Relaxed structures from a DFT study of atomic N adsorbed on Si-terminated NbSi2(10-12)

They can include metastable forms and reference structures, such as a clean host or a free molecule. Learned potentials proposed many of the starting structures, and made any amorphous part.

A slab (NNb27Si60), relaxed in rev-vdW-DF2 with the first 45 atoms held:
88
Lattice="14.3393 0 0 -4.658 10.7008 0 0 0 20" pbc="T T F"
Si 10.837 1.617 6
Si 6.56 2.243 6.037
Si -0.275 5.184 6
Si 9.787 5.81 6.037
Si 2.952 8.751 6
Si -1.325 9.377 6.037
Si 13.782 0.504 6.487
Si 2.67 4.071 6.487
Si 5.897 7.638 6.487
Nb 8.364 0.541 6.881
Si 4.105 1.081 6.863
Nb 11.592 4.108 6.881
Si 7.332 4.648 6.863
Nb 0.479 7.674 6.881
Si 10.559 8.215 6.863
Nb 0.284 2.986 7.313
Nb 3.511 6.553 7.313
Nb 6.738 10.12 7.313
Nb 1.702 0.082 7.744
Nb 4.929 3.648 7.744
Nb 8.156 7.215 7.744
Si 9.119 3.031 7.763
Si -1.993 6.598 7.763
Si 1.234 10.165 7.763
Si 12.238 1.901 8.138
Si 1.126 5.468 8.138
Si 4.353 9.035 8.138
Si 6.803 2.023 8.588
Si 2.526 2.649 8.626
Si 10.03 5.59 8.588
Si 5.753 6.216 8.626
Si -1.082 9.157 8.588
Si 8.981 9.783 8.626
Si 9.748 0.911 9.076
Si -1.364 4.478 9.076
Si 1.863 8.045 9.076
Nb 4.331 0.947 9.47
Si 0.071 1.487 9.451
Nb 7.558 4.514 9.47
Si 3.298 5.054 9.451
Nb 10.785 8.081 9.47
Si 6.525 8.621 9.451
Nb 10.589 3.393 9.901
Nb -0.523 6.96 9.901
Nb 2.704 10.526 9.901
Nb 12.006 0.486 10.306
Si 5.073 3.42 10.319
Nb 0.892 4.059 10.306
Si 8.334 7.007 10.314
Nb 4.116 7.626 10.338
Si -2.802 10.557 10.32
Si 8.228 2.293 10.705
Si 11.463 5.855 10.7
Si 0.338 9.439 10.716
Si 2.722 2.425 11.243
Si 12.825 3.043 11.158
Si 5.956 5.96 11.154
Si 1.728 6.633 11.181
Si 9.211 9.587 11.232
Si 4.957 10.19 11.181
Si 5.71 1.315 11.706
Si 8.951 4.836 11.667
Si -2.164 8.45 11.701
Nb 0.312 1.386 12.04
Nb 3.515 4.931 12.043
Nb 6.821 8.457 12.094
Si 10.456 1.897 12.232
Si -0.649 5.473 12.226
Si 2.563 9.042 12.188
Nb 3.356 0.202 12.404
Nb 6.578 3.737 12.399
Nb 9.738 7.359 12.496
Nb 7.977 0.869 12.847
Si 12.261 0.26 12.939
Si 1.137 3.827 12.938
Nb 11.183 4.471 12.866
Nb 0.077 8.02 12.876
Si 4.504 7.274 13.032
Si 4.182 2.611 13.203
Si -3.619 9.786 13.2
N 7.979 7.276 13.429
Si 6.718 6.071 13.483
Si 12.918 2.718 13.564
Si 8.921 3.294 13.61
Si 1.747 6.218 13.58
Si -2.196 6.87 13.62
Si 4.847 9.658 13.581
Si 1.038 10.428 13.604

A slab (NNb27Si60), relaxed in rev-vdW-DF2 with the first 45 atoms held:
88
Lattice="14.3393 0 0 -4.658 10.7008 0 0 0 20" pbc="T T F"
Si 10.837 1.617 6
Si 6.56 2.243 6.037
Si -0.275 5.184 6
Si 9.787 5.81 6.037
Si 2.952 8.751 6
Si -1.325 9.377 6.037
Si 13.782 0.504 6.487
Si 2.67 4.071 6.487
Si 5.897 7.638 6.487
Nb 8.364 0.541 6.881
Si 4.105 1.081 6.863
Nb 11.592 4.108 6.881
Si 7.332 4.648 6.863
Nb 0.479 7.674 6.881
Si 10.559 8.215 6.863
Nb 0.284 2.986 7.313
Nb 3.511 6.553 7.313
Nb 6.738 10.12 7.313
Nb 1.702 0.082 7.744
Nb 4.929 3.648 7.744
Nb 8.156 7.215 7.744
Si 9.119 3.031 7.763
Si -1.993 6.598 7.763
Si 1.234 10.165 7.763
Si 12.238 1.901 8.138
Si 1.126 5.468 8.138
Si 4.353 9.035 8.138
Si 6.803 2.023 8.588
Si 2.526 2.649 8.626
Si 10.03 5.59 8.588
Si 5.753 6.216 8.626
Si -1.082 9.157 8.588
Si 8.981 9.783 8.626
Si 9.748 0.911 9.076
Si -1.364 4.478 9.076
Si 1.863 8.045 9.076
Nb 4.331 0.947 9.47
Si 0.071 1.487 9.451
Nb 7.558 4.514 9.47
Si 3.298 5.054 9.451
Nb 10.785 8.081 9.47
Si 6.525 8.621 9.451
Nb 10.589 3.393 9.901
Nb -0.523 6.96 9.901
Nb 2.704 10.526 9.901
Nb 12.005 0.49 10.311
Si 5.09 3.427 10.319
Nb 0.898 4.069 10.311
Si 8.318 6.997 10.323
Nb 4.118 7.63 10.306
Si -2.804 10.556 10.322
Si 8.218 2.297 10.71
Si 11.454 5.862 10.708
Si 0.334 9.431 10.708
Si 12.838 3.048 11.156
Si 1.723 6.623 11.16
Si 9.205 9.567 11.237
Si 4.923 10.182 11.185
Si 2.729 2.431 11.25
Si 5.933 6.013 11.27
Si 5.7 1.326 11.712
Si 8.921 4.895 11.707
Si -2.184 8.456 11.71
Nb 0.315 1.379 12.049
Nb 3.532 4.95 12.047
Nb 6.756 8.563 12.07
Si 10.411 1.935 12.183
Si -0.646 5.492 12.222
Si 2.517 9.037 12.167
Nb 3.359 0.195 12.41
Nb 6.582 3.769 12.399
Nb 9.823 7.323 12.407
Nb 7.963 0.892 12.867
Si 1.184 3.918 12.937
Nb 11.187 4.471 12.865
Nb 0.068 8.036 12.867
Si 12.329 0.526 12.968
Si 4.358 7.553 12.961
Si 4.192 2.632 13.214
Si 7.417 6.2 13.211
Si -3.67 9.769 13.219
Si -1.166 3.016 13.581
Si 8.912 3.311 13.628
Si 1.929 6.432 13.582
Si -2.198 6.872 13.619
Si 1.039 10.434 13.626
Si 5.103 9.933 13.742
N 6.857 9.919 13.76

A slab (NNb27Si60), relaxed in rev-vdW-DF2 with the first 45 atoms held:
88
Lattice="14.3393 0 0 -4.658 10.7008 0 0 0 20" pbc="T T F"
Si 10.837 1.617 6
Si 6.56 2.243 6.037
Si -0.275 5.184 6
Si 9.787 5.81 6.037
Si 2.952 8.751 6
Si -1.325 9.377 6.037
Si 13.782 0.504 6.487
Si 2.67 4.071 6.487
Si 5.897 7.638 6.487
Nb 8.364 0.541 6.881
Si 4.105 1.081 6.863
Nb 11.592 4.108 6.881
Si 7.332 4.648 6.863
Nb 0.479 7.674 6.881
Si 10.559 8.215 6.863
Nb 0.284 2.986 7.313
Nb 3.511 6.553 7.313
Nb 6.738 10.12 7.313
Nb 1.702 0.082 7.744
Nb 4.929 3.648 7.744
Nb 8.156 7.215 7.744
Si 9.119 3.031 7.763
Si -1.993 6.598 7.763
Si 1.234 10.165 7.763
Si 12.238 1.901 8.138
Si 1.126 5.468 8.138
Si 4.353 9.035 8.138
Si 6.803 2.023 8.588
Si 2.526 2.649 8.626
Si 10.03 5.59 8.588
Si 5.753 6.216 8.626
Si -1.082 9.157 8.588
Si 8.981 9.783 8.626
Si 9.748 0.911 9.076
Si -1.364 4.478 9.076
Si 1.863 8.045 9.076
Nb 4.331 0.947 9.47
Si 0.071 1.487 9.451
Nb 7.558 4.514 9.47
Si 3.298 5.054 9.451
Nb 10.785 8.081 9.47
Si 6.525 8.621 9.451
Nb 10.589 3.393 9.901
Nb -0.523 6.96 9.901
Nb 2.704 10.526 9.901
Nb 12.018 0.492 10.319
Si 5.084 3.424 10.322
Nb 0.885 4.066 10.317
Si 8.319 6.996 10.326
Nb 4.119 7.633 10.312
Si -2.807 10.576 10.323
Si 8.219 2.301 10.702
Si 11.452 5.848 10.704
Si 0.346 9.436 10.708
Si 12.838 3.059 11.191
Si 5.945 5.993 11.227
Si 1.721 6.63 11.174
Si 4.955 10.202 11.178
Si 2.721 2.444 11.263
Si 9.208 9.549 11.275
Si -2.111 8.477 11.599
Si 5.712 1.333 11.699
Si 8.919 4.885 11.67
Nb 0.3 1.368 12.044
Nb 6.767 8.519 12.039
Nb 3.537 4.957 12.052
Si 10.466 1.857 12.198
Si -0.634 5.491 12.202
Si 2.578 9.029 12.206
Nb 3.371 0.221 12.399
Nb 6.6 3.769 12.404
Nb 9.84 7.305 12.462
Nb 7.962 0.882 12.857
Si 1.16 3.801 12.935
Nb 11.14 4.585 12.946
Si 4.392 7.371 12.947
Nb 0.083 8.05 12.884
Si 12.269 0.241 12.974
Si 4.217 2.636 13.216
Si 7.359 6.216 13.201
Si -3.606 9.785 13.252
Si 12.803 2.647 13.592
Si 8.922 3.229 13.568
Si 1.795 6.279 13.576
Si 4.923 9.74 13.579
Si 1.048 10.447 13.597
N 11.018 6.302 13.925
Si -2.282 7.694 13.953
